Relaxed point defects in HgGaSbTe (R3m)

Each is one defect in a periodic cell, named by the atoms that it adds and removes. Nearby atoms may have rearranged, and its site needn't be the most stable one. Unless it was free, the lattice is the bulk crystal's, which may come from another functional.

One interstitial Cl atom (ClGa12Hg12Sb12Te12, charge +1), loosely relaxed in HSE06:
49
Lattice="-8.8442 2.5531 -7.4033 -2.211 -8.9358 -7.4033 -11.0552 1.2765 7.4033" pbc="T T T"
Sb -11.285 -6.217 -12.14
Ga -10.892 -3.684 -11.099
Te -4.456 -7.981 -8.816
Te -8.798 -0.057 -8.661
Te -6.475 -3.857 -8.552
Te -15.442 -3.817 -8.636
Te -11.011 -3.853 -8.523
Hg -13.276 -5.155 -7.41
Hg -8.702 -5.063 -7.361
Hg -17.672 -4.976 -7.398
Hg -10.975 -1.245 -7.389
Sb -4.305 -5.994 -4.953
Cl -5.299 -3.645 -4.909
Sb -13.243 -5.065 -4.693
Sb -17.764 -5.022 -4.679
Sb -15.512 -1.318 -4.674
Sb -11.068 -1.285 -4.67
Sb -6.862 -0.943 -4.684
Sb -13.415 2.378 -4.669
Sb -8.768 -5.106 -4.645
Sb -19.836 -1.18 -4.647
Ga -15.494 -6.29 -4.002
Ga -11.02 -6.338 -3.873
Ga -13.278 -2.536 -3.895
Ga -15.626 1.198 -3.872
Ga -11.142 1.245 -3.859
Ga -6.803 1.564 -3.859
Ga -6.698 -6.628 -3.84
Ga -17.677 -2.523 -3.789
Ga -8.848 -2.539 -3.833
Ga -4.547 -1.787 -3.698
Te -11.078 -6.346 -1.233
Te -13.246 -2.594 -1.249
Te -4.451 -2.626 -1.246
Te -8.869 -2.475 -1.205
Te -11.106 1.246 -1.229
Te -6.616 1.346 -1.235
Te -15.493 1.366 -1.246
Hg -15.286 -4.214 -0.309
Hg -13.36 -0.043 -0.084
Hg -11.003 -3.826 0.032
Hg -6.716 -3.79 0.005
Hg -4.463 -0.098 0.025
Hg -17.556 0.008 0.023
Hg -8.805 0.127 -0.004
Hg -19.823 3.738 -0.035
Sb -13.286 0.121 2.632
Sb -8.896 0.049 2.717
Ga -11.112 -1.171 3.529

One interstitial Cl atom (ClGa12Hg12Sb12Te12, charge -1), relaxed in HSE06:
49
Lattice="-8.8442 2.5531 -7.4033 -2.211 -8.9358 -7.4033 -11.0552 1.2765 7.4033" pbc="T T T"
Sb -11.049 -6.365 -12.071
Ga -11.066 -3.855 -11.18
Te -4.41 -7.789 -8.674
Te -6.563 -3.798 -8.682
Te -8.958 0.071 -8.669
Te -15.511 -3.87 -8.556
Te -10.963 -3.827 -8.554
Hg -17.677 -5.266 -7.391
Hg -21.972 -5.039 -7.396
Hg -13.206 -5.048 -7.416
Hg -15.439 -1.275 -7.359
Hg -11.146 -1.24 -7.393
Hg -4.382 -5.417 -7.271
Hg -8.642 -5.018 -7.334
Hg -6.888 -1.138 -7.312
Sb -17.73 -5.135 -4.67
Sb -13.255 -5.08 -4.693
Sb -19.96 -1.276 -4.674
Sb -11.09 -1.272 -4.668
Sb -13.289 2.532 -4.677
Sb -8.838 -5.097 -4.614
Sb -15.529 -1.296 -4.643
Sb -6.75 -1.224 -4.569
Sb -4.445 -5.213 -4.537
Ga -4.411 -2.527 -4.105
Ga -11.062 -6.373 -3.873
Ga -15.458 -6.334 -3.897
Ga -17.771 -2.583 -3.876
Ga -13.282 -2.546 -3.857
Ga -15.49 1.28 -3.862
Ga -11.055 1.289 -3.931
Ga -6.66 -6.434 -3.779
Ga -8.904 -2.537 -3.788
Ga -6.676 1.294 -3.786
Te -4.477 -2.592 -1.312
Te -15.513 1.201 -1.257
Te -10.927 1.343 -1.307
Te -10.973 -6.348 -1.233
Te -13.335 -2.561 -1.249
Te -8.879 -2.578 -1.163
Te -6.583 1.331 -1.158
Hg -11.163 -3.767 0.005
Hg -4.414 -0.112 0.002
Hg -8.756 -0.005 -0.013
Hg -13.042 0.104 -0.02
Cl -15.513 -1.305 0.935
Sb -8.827 0.015 2.711
Sb -13.165 0.07 2.733
Ga -11.015 -1.26 3.511

One interstitial Cl atom (ClGa12Hg12Sb12Te12, atomic moments summing to 0.6 μB), loosely relaxed in HSE06:
49
Lattice="-8.8442 2.5531 -7.4033 -2.211 -8.9358 -7.4033 -11.0552 1.2765 7.4033" pbc="T T T"
Sb -11.291 -6.217 -12.13
Ga -10.842 -3.689 -11.121
Te -4.464 -7.973 -8.822
Te -8.805 -0.049 -8.663
Te -6.483 -3.857 -8.555
Te -15.458 -3.82 -8.647
Te -11.012 -3.856 -8.536
Hg -13.292 -5.146 -7.405
Hg -17.69 -4.975 -7.382
Hg -10.969 -1.258 -7.368
Hg -8.714 -5.065 -7.332
Sb -4.27 -6.051 -4.944
Cl -5.291 -3.681 -4.873
Sb -13.266 -5.07 -4.682
Sb -17.781 -5.024 -4.66
Sb -15.5 -1.318 -4.677
Sb -6.837 -0.94 -4.68
Sb -8.771 -5.094 -4.611
Sb -11.065 -1.29 -4.649
Sb -19.796 -1.166 -4.631
Sb -13.427 2.388 -4.642
Ga -15.512 -6.299 -4.022
Ga -6.688 -6.609 -3.875
Ga -11.027 -6.329 -3.912
Ga -13.273 -2.54 -3.919
Ga -8.838 -2.529 -3.869
Ga -15.633 1.196 -3.893
Ga -11.153 1.244 -3.893
Ga -6.817 1.558 -3.861
Ga -17.655 -2.524 -3.804
Ga -4.54 -1.8 -3.693
Te -13.242 -2.588 -1.259
Te -15.492 1.367 -1.257
Te -11.079 -6.339 -1.25
Te -4.45 -2.618 -1.233
Te -8.871 -2.474 -1.222
Te -11.103 1.252 -1.243
Te -6.631 1.344 -1.231
Hg -15.284 -4.205 -0.291
Hg -13.352 -0.035 -0.08
Hg -11.004 -3.825 0.045
Hg -6.727 -3.796 -0.004
Hg -17.561 0.021 0.016
Hg -8.821 0.115 0.012
Hg -19.821 3.754 -0.032
Hg -4.461 -0.079 0.05
Sb -13.29 0.107 2.639
Sb -8.901 0.05 2.736
Ga -11.108 -1.168 3.513
